Relaxed structures: IBrCl2

In IBrCl2, every Br atom was replaced by F or At. Each began in the structure of IBrCl2, and the atoms and the lattice relaxed within its symmetry.

IBrCl2 (P-1), relaxed in r2SCAN+D3(BJ) (our DFT code):
{"group": "P-1", "cell": {"a": 5.46, "b": 5.779, "c": 8.599, "alpha": 73.88, "beta": 79.2, "gamma": 82.46}, "sites": [["Br", "2i", 0.2387, 0.2333, 0.4578], ["Cl", "2i", 0.1225, 0.786, 0.8624], ["Cl", "2i", 0.4702, 0.7868, 0.1905], ["I", "2i", 0.1891, 0.5075, 0.1791]]}

IBrCl2 (P-1), relaxed in rVV10 (our DFT code):
{"group": "P-1", "cell": {"a": 5.457, "b": 5.71, "c": 8.607, "alpha": 73.58, "beta": 78.34, "gamma": 82.27}, "sites": [["Br", "2i", 0.2401, 0.2242, 0.4669], ["Cl", "2i", 0.1259, 0.7948, 0.8579], ["Cl", "2i", 0.4788, 0.7947, 0.1912], ["I", "2i", 0.1903, 0.5075, 0.1822]]}

IBrCl2 (P-1), relaxed in r2SCAN+D4 (VASP):
{"group": "P-1", "cell": {"a": 5.464, "b": 5.79, "c": 8.612, "alpha": 73.97, "beta": 79.37, "gamma": 82.43}, "sites": [["Br", "2i", 0.2393, 0.2345, 0.4567], ["Cl", "2i", 0.1234, 0.7847, 0.8633], ["Cl", "2i", 0.4685, 0.7856, 0.1905], ["I", "2i", 0.1889, 0.5076, 0.1787]]}

IBrCl2 (P-1), relaxed in HSE06+D3(BJ) (our DFT code):
{"group": "P-1", "cell": {"a": 5.415, "b": 5.745, "c": 8.522, "alpha": 73.46, "beta": 78.95, "gamma": 82.48}, "sites": [["Br", "2i", 0.2356, 0.2334, 0.4589], ["Cl", "2i", 0.1225, 0.787, 0.8593], ["Cl", "2i", 0.4679, 0.7835, 0.1932], ["I", "2i", 0.1879, 0.5068, 0.1798]]}

IBrCl2 (P-1), relaxed in vdW-DF-C09 (SIESTA):
{"group": "P-1", "cell": {"a": 5.3, "b": 5.594, "c": 8.494, "alpha": 74.57, "beta": 76.77, "gamma": 80.86}, "sites": [["Br", "2i", 0.2503, 0.224, 0.465], ["Cl", "2i", 0.124, 0.7992, 0.8591], ["Cl", "2i", 0.4865, 0.8014, 0.1885], ["I", "2i", 0.1896, 0.5099, 0.1795]]}

IFCl2 (P-1), relaxed in rVV10 (our DFT code):
{"group": "P-1", "cell": {"a": 5.486, "b": 5.503, "c": 7.572, "alpha": 76.66, "beta": 69.94, "gamma": 80.62}, "sites": [["Cl", "2i", 0.1968, 0.8473, 0.1525], ["Cl", "2i", 0.2339, 0.559, 0.7489], ["F", "2i", 0.2489, 0.1639, 0.4725], ["I", "2i", 0.4982, 0.1682, 0.2078]]}

IFCl2 (P-1), relaxed in HSE06+D3(BJ) (our DFT code):
{"group": "P-1", "cell": {"a": 5.498, "b": 5.53, "c": 7.638, "alpha": 78.67, "beta": 69.0, "gamma": 80.93}, "sites": [["Cl", "2i", 0.2044, 0.8414, 0.1399], ["Cl", "2i", 0.2459, 0.5717, 0.7515], ["F", "2i", 0.2615, 0.1644, 0.4684], ["I", "2i", 0.4956, 0.1634, 0.2085]]}

IFCl2 (P-1), relaxed in vdW-DF-C09 (SIESTA):
{"group": "P-1", "cell": {"a": 5.336, "b": 5.455, "c": 7.413, "alpha": 69.89, "beta": 73.37, "gamma": 79.3}, "sites": [["Cl", "2i", 0.148, 0.8101, 0.8488], ["Cl", "2i", 0.4451, 0.7647, 0.2503], ["F", "2i", 0.1786, 0.2232, 0.4759], ["I", "2i", 0.1697, 0.4899, 0.2076]]}

IAtCl2 (P-1), relaxed in rVV10 (our DFT code):
{"group": "P-1", "cell": {"a": 5.415, "b": 5.721, "c": 9.401, "alpha": 78.92, "beta": 79.14, "gamma": 81.33}, "sites": [["At", "2i", 0.3109, 0.2232, 0.453], ["Cl", "2i", 0.097, 0.784, 0.8571], ["Cl", "2i", 0.4953, 0.1921, 0.8254], ["I", "2i", 0.2023, 0.5203, 0.1684]]}

IAtCl2 (P-1), relaxed in r2SCAN+D4 (VASP):
{"group": "P-1", "cell": {"a": 5.452, "b": 5.783, "c": 9.494, "alpha": 77.79, "beta": 81.08, "gamma": 82.0}, "sites": [["At", "2i", 0.3211, 0.2175, 0.4426], ["Cl", "2i", 0.0877, 0.783, 0.8576], ["Cl", "2i", 0.4954, 0.2099, 0.8244], ["I", "2i", 0.21, 0.5103, 0.1654]]}

IAtCl2 (P-1), relaxed in HSE06+D3(BJ) (our DFT code):
{"group": "P-1", "cell": {"a": 5.388, "b": 5.697, "c": 9.189, "alpha": 77.52, "beta": 79.68, "gamma": 82.1}, "sites": [["At", "2i", 0.3104, 0.2259, 0.4491], ["Cl", "2i", 0.0888, 0.7831, 0.8512], ["Cl", "2i", 0.4956, 0.2053, 0.8198], ["I", "2i", 0.2061, 0.5147, 0.1699]]}
